Relaxed point defects in Co2Pt3Nb10 (Pmn21)

Each is one defect in a periodic cell, named by the atoms that it adds and removes. Nearby atoms may have rearranged, and its site needn't be the most stable one. Unless it was free, the lattice is the bulk crystal's, which may come from another functional.

One Co vacancy (Co7Nb40Pt12, net moment 2.2 μB), relaxed in r2SCAN:
59
Lattice="10.1972 0 0 -5.0986 9.8107 0 5.0986 0 9.8494" pbc="T T T"
Nb 2.547 3.64 0.426
Nb 7.65 3.64 0.426
Pt 0 4.832 0.618
Pt 5.099 4.789 0.64
Nb -2.603 6.297 1.062
Nb 2.603 6.297 1.062
Nb 0 2.077 1.239
Nb 5.099 2.049 1.251
Nb -3.806 9.123 1.708
Nb -1.282 9.088 1.68
Nb 1.282 9.088 1.68
Nb 3.806 9.123 1.708
Co 2.554 1.804 2.367
Co 7.643 1.804 2.367
Pt 0 6.725 2.579
Pt 5.099 6.703 2.593
Nb 1.266 4.147 3.184
Nb 3.832 4.148 3.175
Nb 6.365 4.148 3.175
Nb 8.931 4.147 3.184
Nb 2.548 7.005 3.675
Nb 7.649 7.005 3.675
Nb 5.099 1.417 3.855
Nb 10.197 1.429 3.854
Pt -2.544 9.769 4.165
Pt 2.544 9.769 4.165
Nb 0 8.615 4.594
Nb 5.099 8.619 4.583
Co 2.557 2.447 4.906
Co 7.64 2.447 4.906
Nb 0 6.172 5.353
Nb 5.099 6.175 5.367
Pt 2.553 5.003 5.567
Pt 7.644 5.003 5.567
Nb 5.099 3.503 5.974
Nb 10.197 3.496 5.972
Nb 2.553 7.751 6.163
Nb 7.645 7.751 6.163
Nb 3.836 0.689 6.634
Nb 6.361 0.689 6.634
Nb 8.935 0.696 6.622
Nb 11.459 0.696 6.622
Co 0 7.997 7.294
Co 5.099 7.995 7.312
Pt 2.555 3.115 7.509
Pt 7.642 3.115 7.509
Nb 1.286 5.66 8.101
Nb 3.818 5.683 8.129
Nb 6.379 5.683 8.129
Nb 8.911 5.66 8.101
Nb 5.099 2.809 8.593
Nb 10.197 2.778 8.598
Nb 2.475 8.405 8.772
Nb 7.722 8.405 8.772
Pt 5.099 0.052 9.103
Pt 5.099 9.807 9.128
Nb 7.652 1.204 9.517
Nb 12.742 1.204 9.517
Co 10.197 7.362 9.836
